Relaxed structures from a DFT study of N on O's site in amorphous Ga2O3

They can include metastable forms and reference structures, such as a clean host or a free molecule. Learned potentials proposed many of the starting structures, and made any amorphous part.

A periodic cell (72 Ga and 108 O atoms), relaxed in r2SCAN:
180
Lattice="12.8044 0 0 0 12.8044 0 0 0 12.8044" pbc="T T T"
O 8.557 9.097 0.034
O 7.712 3.831 0.057
Ga 2.895 7.522 0.181
O 6.216 1.391 0.35
O 0.074 11.343 0.305
Ga 7.925 2.076 0.43
O 3.77 2.588 0.486
O 5.25 11.121 0.528
Ga 1.705 12.555 0.534
O 4.408 6.296 0.59
O 10.172 11.698 0.592
Ga 9.957 8.173 0.796
O 11.74 8.675 0.773
Ga 8.527 10.83 0.916
O 3.98 8.789 0.975
Ga 7.343 5.093 1.323
O 2.435 10.936 1.343
O 1.663 7.114 1.486
O 1.119 3.826 1.557
O 7.048 6.881 1.598
Ga 12.594 7.206 1.564
Ga 5.222 2.351 1.747
Ga 11.662 11.599 1.677
Ga 2.425 2.543 1.809
Ga 5.214 7.558 1.833
O 7.26 11.847 1.974
O 1.994 0.805 2.105
O 5.99 4.055 2.086
O 8.36 1.789 2.205
Ga 5.777 10.8 2.288
O 12.149 0.367 2.542
O 8.834 4.682 2.474
O 11.888 5.697 2.532
O 9.649 7.462 2.51
O 8.84 9.835 2.545
O 6.162 9.045 2.582
Ga 7.855 8.202 2.791
O 3.669 3.223 2.98
Ga 2.928 10.666 3.03
O 5.671 1.142 3.055
Ga 0.517 4.65 3.088
Ga 10.139 5.838 3.125
O 11.378 10.475 3.142
Ga 7.518 0.404 3.225
Ga 4.659 4.713 3.257
Ga 1.875 7.597 3.28
O 0.129 8.163 3.343
Ga 8.82 3.108 3.411
O 4.815 6.549 3.432
O 4.527 11.462 3.476
Ga 0.956 0.448 3.716
O 3.099 8.881 3.722
O 9.366 12.608 3.731
O 1.794 5.815 3.81
Ga 10.924 0.782 3.899
Ga 9.658 10.777 3.999
O 1.669 11.514 4.057
O 10.428 2.537 4.165
O 0.217 3.422 4.357
O 7.458 7.474 4.519
Ga 12.171 9.438 4.516
Ga 4.977 0.238 4.597
O 2.113 1.343 4.799
O 7.702 2.741 4.82
O 10.142 5.204 4.824
O 6.784 12.536 4.827
O 5.541 4.523 4.916
O 12.278 0.446 5.105
Ga 6.193 6.223 5.183
O 8.282 10.259 5.226
Ga 3.857 8.395 5.364
Ga 11.514 3.73 5.46
Ga 1.431 5.816 5.638
O 5.499 9.456 5.581
O 10.867 10.956 5.579
O 10.942 8.403 5.702
O 4.903 1.664 5.847
Ga 7.246 8.848 5.758
O 0.658 9.828 5.783
Ga 2.108 11.266 5.83
Ga 1.481 2.601 5.885
O 12.461 5.55 5.934
O 2.136 7.457 6.012
Ga 5.948 3.142 6.052
O 2.357 4.314 6.078
O 4.839 7.018 6.204
Ga 7.722 11.759 6.239
O 3.918 12.12 6.155
Ga 8.693 2.134 6.257
Ga 9.085 5.074 6.335
O 3.099 9.758 6.518
O 7.426 5.717 6.593
Ga 11.478 6.911 6.646
Ga 12.066 12.164 6.608
O 8.815 0.4 6.693
O 9.95 3.429 6.669
O 12.644 2.847 6.8
Ga 10.541 9.787 7.033
Ga 4.812 10.457 7.001
O 1.139 12.189 7.101
Ga 1.297 8.743 7.155
Ga 4.012 0.823 7.338
O 7.299 2.801 7.324
O 2.65 2.094 7.493
O 7.744 8.35 7.461
O 6.294 11.446 7.466
O 10.136 6.028 7.568
O 4.917 3.913 7.721
Ga 3.18 4.494 7.672
O 8.949 10.896 7.71
O 12.651 7.723 7.833
O 11.133 0.492 7.882
O 11.941 10.746 7.897
Ga 4.68 7.264 8.029
Ga 11.899 2.111 8.287
O 3.232 6.24 8.449
Ga 7.738 6.707 8.428
O 4.876 9.033 8.474
Ga 9.503 12.558 8.464
O 5.399 0.9 8.598
O 10.335 9.014 8.765
O 1.738 9.602 8.818
Ga 1.503 11.489 8.8
Ga 6.885 1.945 8.872
Ga 8.457 9.438 8.941
O 5.953 6.351 9.002
O 3.085 12.453 8.964
O 2.021 4.194 9.103
Ga 2.083 2.357 9.219
Ga 10.167 4.917 9.192
O 8.316 5.109 9.181
O 7.967 0.493 9.315
O 10.821 3.146 9.33
Ga 5.611 4.544 9.29
Ga 6.486 12.093 9.256
O 0.466 1.624 9.469
Ga 12.194 7.651 9.653
Ga 11.458 10.576 9.669
O 7.015 10.366 9.826
O 8.244 7.839 9.914
O 6.672 3.264 10.137
O 11.289 6.115 10.104
O 1.145 7.217 10.127
O 9.989 11.616 10.124
Ga 2.323 5.778 10.16
Ga 5.51 9.366 10.25
O 0.286 11.664 10.186
Ga 2.354 8.723 10.388
O 3.373 2.018 10.5
Ga 3.752 0.156 10.611
O 4.53 4.765 10.813
O 12.022 9.187 10.777
O 5.507 12.45 10.834
O 3.848 9.861 10.873
Ga 0.15 0.535 10.989
O 9.656 4.335 11.143
Ga 7.842 4.449 11.062
O 3.393 7.142 11.127
O 11.203 0.893 11.194
Ga 10.598 2.652 11.238
O 6.006 8.183 11.55
Ga 3.54 3.435 11.701
O 2.06 4.595 11.72
Ga 5.162 6.455 11.684
Ga 7.872 7.656 11.704
Ga 9.681 12.625 11.73
O 6.984 5.934 11.751
O 9.076 1.635 11.929
Ga 10.914 5.585 11.893
O 2.968 12.105 12.011
O 11.771 3.767 12.169
O 1.763 9.031 12.168
O 7.969 11.885 12.221
O 1.073 1.189 12.364
Ga 0.05 9.645 12.38
O 9.58 6.744 12.492
Ga 6.252 12.439 12.538
Ga 0.538 4.455 12.721
Ga 3.611 10.403 12.717
O 12.499 6.141 12.771

A periodic cell (72 Ga and 108 O atoms), relaxed in r2SCAN:
180
Lattice="12.8044 0 0 0 12.8044 0 0 0 12.8044" pbc="T T T"
O 12.49 6.116 0.007
Ga 2.865 7.457 0.059
O 8.502 9.079 0.118
O 0.008 11.272 0.327
O 6.18 1.389 0.421
O 4.449 6.306 0.417
Ga 7.879 2.127 0.493
O 3.731 2.667 0.519
O 5.183 11.148 0.572
Ga 1.641 12.556 0.633
O 10.124 11.638 0.695
Ga 9.958 8.142 0.798
O 3.942 8.771 0.783
O 11.75 8.601 0.865
Ga 8.456 10.819 1.031
Ga 7.256 5.095 1.25
O 1.787 6.888 1.42
O 2.369 10.95 1.386
O 1.04 3.796 1.594
Ga 12.724 7.114 1.62
O 6.909 6.833 1.735
Ga 5.12 7.588 1.733
Ga 11.63 11.445 1.742
Ga 5.192 2.394 1.776
Ga 2.38 2.569 1.844
O 5.925 4.108 2.14
O 8.917 4.588 2.052
O 7.193 11.851 2.069
O 1.948 0.832 2.228
O 8.352 1.851 2.261
Ga 5.684 10.834 2.351
O 12.106 0.256 2.541
O 9.559 7.431 2.471
O 11.823 5.632 2.572
O 6.072 9.053 2.561
O 8.788 9.83 2.654
Ga 7.788 8.203 2.791
Ga 10.035 5.775 3
O 5.67 1.192 3.08
O 3.635 3.203 3.053
Ga 2.813 10.687 3.098
Ga 0.381 4.504 3.203
O 4.226 6.59 3.16
Ga 2.293 7.306 3.228
O 0.46 8.06 3.21
O 11.37 10.345 3.241
Ga 7.519 0.458 3.269
Ga 4.558 4.77 3.259
Ga 8.828 3.288 3.424
O 3.23 8.948 3.525
O 4.421 11.559 3.512
Ga 0.828 0.438 3.747
Ga 10.847 0.784 3.815
O 1.667 5.638 3.837
O 9.339 12.563 3.771
O 10.512 2.59 3.984
Ga 9.664 10.724 4.141
O 1.492 11.434 4.135
O 0.393 3.004 4.288
Ga 12.251 9.072 4.312
O 9.306 5.002 4.496
O 7.388 7.521 4.542
Ga 4.999 0.292 4.588
O 7.671 2.628 4.761
O 5.614 4.65 4.864
O 6.777 12.607 4.902
O 12.122 0.466 5.129
O 2.051 0.963 5.086
Ga 3.979 8.519 5.184
O 8.205 10.286 5.285
Ga 11.644 3.374 5.428
Ga 6.442 6.18 5.413
O 10.977 8.093 5.416
O 12.168 5.227 5.451
O 2.454 7.471 5.548
O 5.461 9.641 5.555
Ga 1.287 5.858 5.653
O 4.863 1.776 5.792
Ga 7.147 8.898 5.75
O 10.737 10.923 5.76
Ga 2.191 11.86 5.803
Ga 1.559 2.527 5.923
Ga 6.026 3.162 5.916
O 0.235 9.553 5.948
O 2.254 4.312 6.077
Ga 8.658 2.001 6.198
O 5.071 7.165 6.165
O 3.992 12.241 6.244
Ga 9.19 4.885 6.306
O 2.978 9.919 6.346
Ga 7.664 11.736 6.32
O 10.016 3.201 6.524
Ga 11.587 6.738 6.608
Ga 11.895 12.163 6.65
O 8.788 0.326 6.777
O 7.603 5.686 6.761
Ga 11.267 9.48 6.844
O 12.716 2.723 6.868
Ga 1.547 8.624 6.862
Ga 4.688 10.517 7.024
O 0.595 6.905 7.058
O 0.972 12.111 7.143
O 7.342 2.832 7.257
Ga 4.125 0.969 7.362
O 2.671 2.091 7.53
O 10.333 5.676 7.488
O 7.521 8.376 7.489
O 6.214 11.466 7.538
O 4.924 3.993 7.626
Ga 3.188 4.599 7.584
O 8.836 10.876 7.903
O 11.081 0.475 7.989
Ga 4.746 7.318 7.97
O 11.24 8.08 8.086
O 11.756 10.764 8.1
O 3.26 6.326 8.337
Ga 11.867 2.085 8.354
O 4.742 9.097 8.444
Ga 7.797 6.752 8.46
O 5.45 1.026 8.617
Ga 9.469 12.486 8.575
O 1.675 9.527 8.695
Ga 6.993 2.013 8.847
Ga 1.538 11.414 8.77
Ga 8.053 9.584 8.873
O 2.057 4.26 9.041
O 5.992 6.396 9.008
O 3.097 12.417 8.985
Ga 2.072 2.438 9.23
Ga 5.598 4.573 9.218
Ga 10.239 4.883 9.213
O 8.442 5.271 9.332
Ga 6.391 12.209 9.304
O 7.951 0.523 9.387
O 10.732 3.088 9.373
O 0.462 1.71 9.552
Ga 12.068 7.654 9.665
O 8.464 8.054 9.83
O 1.035 7.234 9.946
O 6.792 10.467 9.92
Ga 11.585 10.829 9.886
O 6.743 3.37 10.03
Ga 2.26 5.829 10.065
O 11.337 6.033 10.153
Ga 5.297 9.449 10.244
O 0.403 11.734 10.244
Ga 2.24 8.725 10.317
O 9.971 11.604 10.271
O 3.32 2.058 10.536
Ga 3.657 0.183 10.664
O 4.572 4.787 10.768
O 11.872 9.221 10.784
O 3.668 9.935 10.869
O 5.434 12.566 10.889
O 3.337 7.172 10.975
Ga 0.183 0.621 11.066
Ga 7.849 4.511 11.084
O 11.208 0.859 11.252
Ga 10.588 2.619 11.325
O 9.632 4.266 11.322
O 6.015 8.206 11.353
Ga 5.208 6.495 11.553
Ga 7.934 7.763 11.612
Ga 3.554 3.51 11.715
O 2.059 4.651 11.68
O 7.069 6.053 11.769
Ga 10.92 5.538 11.934
Ga 9.654 12.611 11.87
O 9.097 1.617 12.075
O 11.854 3.739 12.103
O 1.637 8.915 12.113
O 2.903 12.154 12.083
O 7.921 11.876 12.314
O 9.631 6.828 12.37
Ga 12.773 9.558 12.424
O 1.031 1.216 12.506
Ga 6.204 12.458 12.587
Ga 0.572 4.459 12.746
Ga 3.543 10.441 12.748
O 7.364 3.789 12.762

A periodic cell (72 Ga, 1 N and 107 O atoms, charge +1), relaxed in r2SCAN:
180
Lattice="12.8044 0 0 0 12.8044 0 0 0 12.8044" pbc="T T T"
Ga 2.737 7.431 0.048
Ga 3.564 10.418 0
O 12.612 6.176 0.094
O 8.407 9.134 0.067
O 6.112 1.449 0.229
Ga 7.776 2.272 0.206
Ga 0.633 4.512 0.218
O 4.424 6.418 0.338
O 0.11 11.466 0.375
O 5.225 11.111 0.547
Ga 9.952 8.258 0.65
O 10.121 11.704 0.681
Ga 1.783 12.6 0.738
O 3.543 2.571 0.902
O 3.761 8.757 0.89
O 11.705 8.781 0.914
Ga 8.439 10.931 1.034
Ga 7.187 5.126 1.158
O 1.765 6.857 1.498
O 2.432 10.993 1.485
Ga 5.227 2.363 1.599
Ga 12.68 7.303 1.634
Ga 5.053 7.624 1.736
Ga 11.642 11.583 1.685
O 8.887 4.597 1.813
O 6.791 6.813 1.769
O 8.314 1.887 1.937
O 0.964 3.978 1.942
O 5.837 4.104 2.027
O 7.175 11.92 2.071
O 9.421 7.393 2.169
O 1.941 0.953 2.317
Ga 5.69 10.893 2.345
Ga 2.35 2.805 2.359
O 12.127 0.387 2.465
O 6.04 9.087 2.549
O 11.775 5.935 2.62
O 8.832 9.852 2.565
Ga 7.775 8.248 2.682
Ga 9.964 5.786 2.795
O 5.576 1.23 2.964
O 0.53 8.447 3.099
Ga 7.473 0.653 3.19
Ga 8.848 3.27 3.166
Ga 2.15 7.447 3.205
O 11.414 10.546 3.215
Ga 2.817 10.619 3.195
O 4.316 6.675 3.323
Ga 4.735 4.81 3.375
Ga 10.676 0.897 3.458
O 10.594 2.698 3.545
O 3.479 3.548 3.55
Ga 0.162 4.734 3.543
O 4.384 11.556 3.486
O 9.286 12.585 3.642
Ga 0.73 0.8 3.724
O 3.183 8.894 3.735
Ga 9.679 10.775 4.031
O 0.647 2.837 4.243
O 1.441 6 4.16
Ga 0.014 9.82 4.226
O 1.349 11.255 4.186
O 9.071 5.075 4.277
O 7.883 2.262 4.416
Ga 4.93 0.311 4.481
O 7.628 7.64 4.462
O 6.692 12.597 4.73
O 6.055 4.588 4.752
Ga 4.388 8.032 4.941
O 11.855 0.844 4.996
O 11.774 4.718 5.021
O 1.987 0.848 5.12
Ga 7.148 6.016 5.215
Ga 11.71 2.849 5.287
O 8.334 10.268 5.267
O 4.85 1.875 5.606
O 5.394 9.507 5.574
Ga 7.149 8.908 5.748
O 10.894 11.073 5.674
Ga 1.629 2.532 5.927
Ga 9.992 4.91 5.928
Ga 2.169 11.884 5.867
Ga 8.656 1.956 6.044
Ga 5.933 3.264 6.017
Ga 1.737 6.082 5.965
O 5.566 6.904 5.992
O 0.08 9.301 5.977
Ga 7.623 11.797 6.045
O 2.941 7.53 6.085
O 2.237 4.336 6.21
O 4.083 12.292 6.153
O 10.096 3.03 6.307
Ga 11.822 12.479 6.441
O 2.772 10.232 6.544
O 8.836 0.245 6.631
O 8.288 5.633 6.605
O 12.785 2.574 6.886
Ga 1.635 8.786 6.941
Ga 11.001 9.812 7.017
O 0.743 12.148 7.03
O 7.35 2.728 7.089
Ga 4.612 10.451 7.118
Ga 4.256 1.039 7.157
O 0.757 7.001 7.224
O 10.49 8.109 7.171
O 6.604 11.134 7.403
O 2.77 2.1 7.463
O 10.937 5.363 7.452
O 7.646 8.352 7.456
O 5.011 3.837 7.615
Ga 11.8 6.972 7.63
Ga 4.803 7.053 7.705
Ga 3.188 4.224 7.753
O 11.089 0.452 7.966
O 9.411 10.712 8.006
Ga 8.024 6.636 8.132
O 4.676 8.78 8.247
Ga 11.895 2.07 8.409
O 3.489 5.96 8.397
O 12.045 10.505 8.378
O 5.447 1.02 8.496
Ga 9.39 12.554 8.463
Ga 8.038 9.716 8.646
O 6.27 6.311 8.688
Ga 1.077 11.328 8.722
Ga 6.986 2.031 8.78
O 1.618 9.44 8.815
O 4.531 11.221 8.898
O 2.376 12.686 9.087
O 7.834 0.462 9.202
Ga 2.143 1.88 9.226
Ga 5.668 4.648 9.154
Ga 10.527 4.777 9.169
Ga 6.246 12.092 9.157
O 2.257 3.851 9.285
O 10.65 2.941 9.445
O 8.877 5.641 9.422
O 11.774 7.137 9.545
O 0.375 1.736 9.698
O 7.013 3.563 9.805
O 8.764 8.435 9.94
Ga 5.119 9.59 9.882
O 6.87 10.364 9.896
Ga 11.372 11.004 9.973
N 11.931 5.699 10.054
O 9.926 12.015 10.24
Ga 2.791 5.222 10.402
Ga 2.187 8.742 10.395
O 0.23 11.722 10.43
Ga 3.649 12.545 10.444
Ga 10.486 8.059 10.483
O 3.402 1.717 10.596
O 4.682 5.038 10.674
O 5.453 12.541 10.845
Ga 8.04 4.754 10.99
O 2.647 6.992 10.983
O 3.633 9.74 10.991
O 5.817 8.232 11.062
O 11.34 9.578 11.138
Ga 0.145 0.617 11.187
Ga 10.63 2.683 11.438
Ga 7.63 8.218 11.43
O 9.728 4.354 11.532
Ga 5.387 6.488 11.593
O 11.291 0.96 11.791
O 8.973 1.73 11.787
Ga 11.233 5.507 11.823
O 7.283 6.333 11.757
Ga 9.607 12.765 11.912
O 2.137 4.257 11.96
O 10.111 7.094 12.009
Ga 2.714 2.481 12.084
O 1.402 8.901 12.083
O 2.9 12.051 12.081
O 12 3.728 12.201
O 7.921 11.951 12.326
Ga 12.683 9.774 12.446
O 1.272 1.306 12.474
O 7.208 3.954 12.539
Ga 6.172 12.464 12.506

A periodic cell (72 Ga, 1 N and 107 O atoms, charge +1), relaxed in HSE06:
180
Lattice="12.8044 0 0 0 12.8044 0 0 0 12.8044" pbc="T T T"
Ga 2.743 7.447 0.047
O 12.615 6.16 0.1
O 8.425 9.127 0.079
O 6.135 1.439 0.227
Ga 7.79 2.271 0.212
Ga 0.628 4.499 0.222
O 4.431 6.439 0.327
O 0.124 11.452 0.408
O 5.242 11.121 0.533
Ga 9.959 8.252 0.675
O 10.136 11.707 0.686
Ga 1.796 12.591 0.733
O 3.562 2.563 0.887
O 3.771 8.762 0.888
O 11.715 8.764 0.918
Ga 8.458 10.932 1.044
Ga 7.191 5.12 1.166
O 1.77 6.872 1.494
O 2.47 11.008 1.484
Ga 5.243 2.353 1.589
Ga 12.685 7.288 1.637
Ga 5.058 7.625 1.738
Ga 11.649 11.595 1.703
O 8.885 4.6 1.825
O 6.797 6.81 1.763
O 8.312 1.893 1.943
O 0.972 3.975 1.943
O 5.838 4.096 2.021
O 7.193 11.914 2.073
O 9.422 7.39 2.188
O 1.929 0.975 2.305
Ga 2.373 2.815 2.333
Ga 5.705 10.894 2.326
O 12.118 0.396 2.488
O 6.055 9.089 2.522
O 11.776 5.923 2.617
O 8.844 9.847 2.573
Ga 7.775 8.246 2.691
Ga 9.967 5.782 2.803
O 5.579 1.224 2.956
O 0.524 8.426 3.112
Ga 7.476 0.653 3.186
Ga 8.851 3.272 3.171
Ga 2.146 7.44 3.207
Ga 2.841 10.607 3.19
O 11.424 10.55 3.226
O 4.332 6.667 3.319
Ga 4.742 4.807 3.367
Ga 10.667 0.903 3.477
O 10.591 2.702 3.546
O 3.478 3.559 3.535
Ga 0.16 4.731 3.547
O 4.406 11.543 3.476
O 9.291 12.58 3.637
Ga 0.715 0.877 3.709
O 3.197 8.876 3.718
Ga 9.683 10.777 4.038
O 1.441 5.994 4.159
Ga 0.028 9.813 4.222
O 1.381 11.209 4.189
O 0.627 2.848 4.251
O 9.079 5.077 4.276
O 7.894 2.257 4.413
Ga 4.941 0.302 4.474
O 7.598 7.645 4.47
O 6.7 12.603 4.722
O 6.05 4.585 4.753
Ga 4.379 8.023 4.947
O 11.832 0.867 5.01
O 11.766 4.722 5.023
O 1.938 0.851 5.121
Ga 7.117 6.025 5.223
Ga 11.69 2.86 5.296
O 8.327 10.275 5.271
O 4.853 1.87 5.597
O 5.389 9.484 5.585
O 10.888 11.086 5.682
Ga 7.152 8.919 5.763
Ga 1.605 2.531 5.942
Ga 9.982 4.915 5.925
Ga 2.152 11.879 5.853
Ga 8.64 1.962 6.049
Ga 5.912 3.268 6.022
Ga 1.721 6.086 5.965
O 5.537 6.887 5.999
O 0.076 9.315 5.98
Ga 7.617 11.804 6.044
O 2.915 7.537 6.072
O 4.055 12.303 6.125
O 2.209 4.34 6.225
O 10.075 3.041 6.304
Ga 11.816 12.492 6.442
O 8.822 0.253 6.635
O 8.271 5.636 6.59
O 2.769 10.24 6.562
O 12.767 2.583 6.891
Ga 1.629 8.793 6.944
Ga 11.031 9.819 7.008
O 0.733 12.138 7.026
Ga 4.245 1.038 7.137
O 7.33 2.728 7.087
Ga 4.608 10.45 7.12
O 0.739 7.011 7.212
O 10.504 8.128 7.17
O 6.549 11.169 7.369
O 2.762 2.099 7.457
O 10.909 5.379 7.454
O 7.65 8.347 7.47
O 4.992 3.842 7.615
Ga 11.789 6.974 7.636
Ga 4.794 7.053 7.713
Ga 3.174 4.236 7.754
O 11.079 0.459 7.966
O 9.399 10.719 8.002
Ga 8.001 6.614 8.119
O 4.678 8.778 8.249
Ga 11.893 2.067 8.416
O 3.477 5.966 8.392
O 12.041 10.514 8.387
O 5.431 1.018 8.479
Ga 9.383 12.551 8.462
O 6.256 6.298 8.68
Ga 8.08 9.687 8.675
Ga 1.077 11.33 8.719
Ga 6.964 2.025 8.773
O 1.61 9.441 8.823
O 4.52 11.214 8.907
Ga 6.239 12.086 9.13
O 2.374 12.686 9.087
O 7.823 0.462 9.186
Ga 2.153 1.875 9.221
Ga 5.654 4.641 9.155
Ga 10.509 4.782 9.171
O 2.274 3.849 9.295
O 10.664 2.951 9.447
O 8.851 5.629 9.41
O 11.76 7.127 9.552
O 0.386 1.738 9.689
O 6.992 3.555 9.804
Ga 5.131 9.586 9.877
O 6.871 10.367 9.856
N 11.899 5.718 10.049
O 8.792 8.444 9.976
Ga 11.381 11.012 9.982
O 9.931 12.016 10.241
Ga 2.789 5.22 10.417
Ga 2.191 8.742 10.397
O 0.232 11.734 10.428
Ga 3.657 12.538 10.433
Ga 10.51 8.067 10.516
O 3.403 1.709 10.593
O 4.68 5.057 10.669
O 5.463 12.543 10.829
Ga 8.034 4.744 10.986
O 2.628 6.987 10.989
O 3.653 9.708 10.996
O 5.85 8.231 11.052
O 11.365 9.586 11.146
Ga 0.155 0.625 11.177
Ga 10.633 2.684 11.432
O 9.73 4.355 11.506
Ga 7.652 8.199 11.452
Ga 5.396 6.499 11.589
O 11.301 0.962 11.774
O 8.992 1.726 11.807
Ga 11.237 5.503 11.823
O 7.285 6.324 11.754
Ga 9.621 12.762 11.915
O 2.129 4.239 11.963
O 10.125 7.095 12.028
Ga 2.721 2.472 12.077
O 1.407 8.905 12.081
O 2.907 12.036 12.066
O 11.986 3.729 12.215
O 7.94 11.944 12.333
O 1.288 1.291 12.464
O 7.226 3.952 12.545
Ga 12.693 9.771 12.466
Ga 6.192 12.461 12.48
Ga 3.587 10.42 12.797

A periodic cell (72 Ga and 108 O atoms), relaxed in r2SCAN:
180
Lattice="12.8044 0 0 0 12.8044 0 0 0 12.8044" pbc="T T T"
O 12.61 6.229 0.01
Ga 2.73 7.454 0.071
O 8.378 9.14 0.117
Ga 3.564 10.411 0.055
Ga 7.78 2.224 0.214
Ga 0.626 4.552 0.205
O 6.096 1.447 0.275
O 4.405 6.423 0.358
O 0.083 11.396 0.391
Ga 9.952 8.273 0.607
O 5.241 11.082 0.572
O 10.163 11.623 0.692
Ga 1.726 12.565 0.746
O 11.699 8.824 0.878
O 3.483 2.546 0.971
O 3.756 8.752 0.953
Ga 8.45 10.939 1.058
Ga 7.193 5.098 1.164
O 1.719 6.914 1.514
O 2.413 10.977 1.522
Ga 5.182 2.366 1.633
Ga 12.624 7.296 1.602
O 8.91 4.571 1.802
O 6.805 6.8 1.764
Ga 5.054 7.607 1.764
Ga 11.646 11.33 1.766
O 8.333 1.857 1.939
O 0.953 4.018 1.917
O 5.811 4.114 2.026
O 7.158 11.948 2.06
O 9.45 7.414 2.158
O 1.867 0.928 2.313
Ga 5.705 10.876 2.378
Ga 2.243 2.77 2.452
O 11.757 5.874 2.546
O 12.158 0.119 2.565
O 6.019 9.063 2.597
O 8.743 9.879 2.612
Ga 7.781 8.246 2.67
Ga 9.947 5.792 2.789
O 5.584 1.248 2.997
Ga 8.918 3.214 3.147
Ga 7.49 0.65 3.215
Ga 2.037 7.504 3.236
O 0.335 8.308 3.177
Ga 2.794 10.636 3.248
O 11.304 10.332 3.313
Ga 4.712 4.801 3.388
O 4.354 6.683 3.362
O 4.401 11.539 3.505
Ga 10.779 0.777 3.558
O 10.646 2.595 3.555
O 3.463 3.537 3.555
Ga 0.171 4.763 3.558
O 9.297 12.565 3.685
Ga 0.846 0.41 3.789
O 3.098 8.891 3.812
Ga 9.628 10.748 4.103
O 0.689 2.999 4.247
O 9.036 5.049 4.249
O 1.467 6.021 4.203
O 1.483 11.456 4.236
O 7.93 2.252 4.428
O 7.658 7.622 4.445
Ga 4.929 0.32 4.498
Ga 12.242 9.208 4.524
O 6.693 12.587 4.734
O 6.041 4.583 4.757
Ga 4.421 8.03 4.921
O 11.707 4.745 4.992
O 11.974 0.791 5.066
O 2.092 0.957 5.117
Ga 11.771 2.838 5.248
Ga 7.171 5.991 5.161
O 8.294 10.251 5.333
O 4.9 1.9 5.627
O 5.41 9.499 5.589
O 10.972 8.287 5.703
O 10.853 11.062 5.748
Ga 7.143 8.848 5.761
Ga 1.669 2.59 5.878
Ga 9.974 4.874 5.889
Ga 2.247 11.904 5.916
Ga 5.974 3.282 6.045
Ga 1.811 6.099 6.003
O 5.643 6.937 6.006
O 0.433 9.563 5.98
Ga 8.694 1.932 6.059
Ga 7.578 11.787 6.077
O 2.329 4.367 6.218
O 3.072 7.512 6.21
O 4.131 12.335 6.174
O 10.136 3.021 6.308
O 8.258 5.582 6.584
Ga 11.892 12.362 6.56
O 8.791 0.225 6.674
O 2.885 10.287 6.679
O 0.03 2.692 6.869
Ga 1.744 8.826 6.983
O 7.393 2.728 7.109
O 0.726 7.044 7.14
Ga 11.709 7.186 7.053
Ga 10.807 9.763 7.105
O 0.872 12.309 7.087
Ga 4.283 1.083 7.169
Ga 4.687 10.463 7.191
O 10.87 5.574 7.373
O 7.798 8.325 7.442
O 6.541 11.167 7.435
O 2.797 2.135 7.505
O 5.032 3.831 7.642
Ga 4.738 7.062 7.673
Ga 3.196 4.183 7.795
O 11.048 0.562 7.939
O 9.348 10.688 8.037
Ga 7.939 6.578 8.105
O 12.003 10.804 8.203
O 10.925 8.279 8.334
O 4.746 8.777 8.299
Ga 11.925 2.139 8.355
O 3.488 5.932 8.444
O 5.461 1.017 8.524
Ga 9.415 12.555 8.486
O 6.213 6.321 8.69
Ga 1.12 11.371 8.721
Ga 7 2.018 8.788
Ga 8.064 9.624 8.76
O 1.571 9.454 8.864
O 4.545 11.215 9.01
Ga 10.507 4.959 9.081
O 7.864 0.463 9.244
Ga 5.657 4.652 9.178
Ga 6.263 12.094 9.212
O 2.408 12.704 9.167
Ga 2.163 1.873 9.259
O 2.226 3.862 9.322
O 10.798 3.161 9.408
O 8.785 5.574 9.381
O 0.376 1.712 9.659
O 6.981 3.537 9.83
O 6.898 10.378 9.929
Ga 11.404 10.917 9.914
O 8.764 8.358 9.982
Ga 5.166 9.573 9.953
O 11.498 6.178 10.068
Ga 10.606 7.87 10.177
O 9.977 11.958 10.257
Ga 2.828 5.216 10.431
Ga 2.217 8.757 10.419
O 0.24 11.67 10.447
Ga 3.692 12.554 10.501
O 3.415 1.741 10.648
O 4.703 5.032 10.718
O 11.49 9.394 10.941
O 5.496 12.58 10.903
Ga 8.011 4.698 10.999
O 2.638 6.985 11
Ga 0.147 0.592 11.142
O 5.892 8.213 11.108
O 3.679 9.686 11.058
Ga 10.652 2.733 11.387
O 9.722 4.381 11.509
Ga 7.725 8.116 11.49
Ga 5.394 6.496 11.629
O 11.302 1.003 11.734
O 9.003 1.74 11.783
Ga 11.148 5.58 11.841
O 7.279 6.264 11.807
Ga 9.66 12.759 11.922
O 2.144 4.263 11.981
O 10.043 7.149 11.972
Ga 2.695 2.471 12.14
O 12.018 3.83 12.091
O 1.438 8.907 12.108
O 2.907 12.032 12.115
Ga 12.68 9.756 12.353
O 7.958 11.995 12.359
O 1.248 1.274 12.455
O 7.219 3.905 12.559
Ga 6.192 12.459 12.574
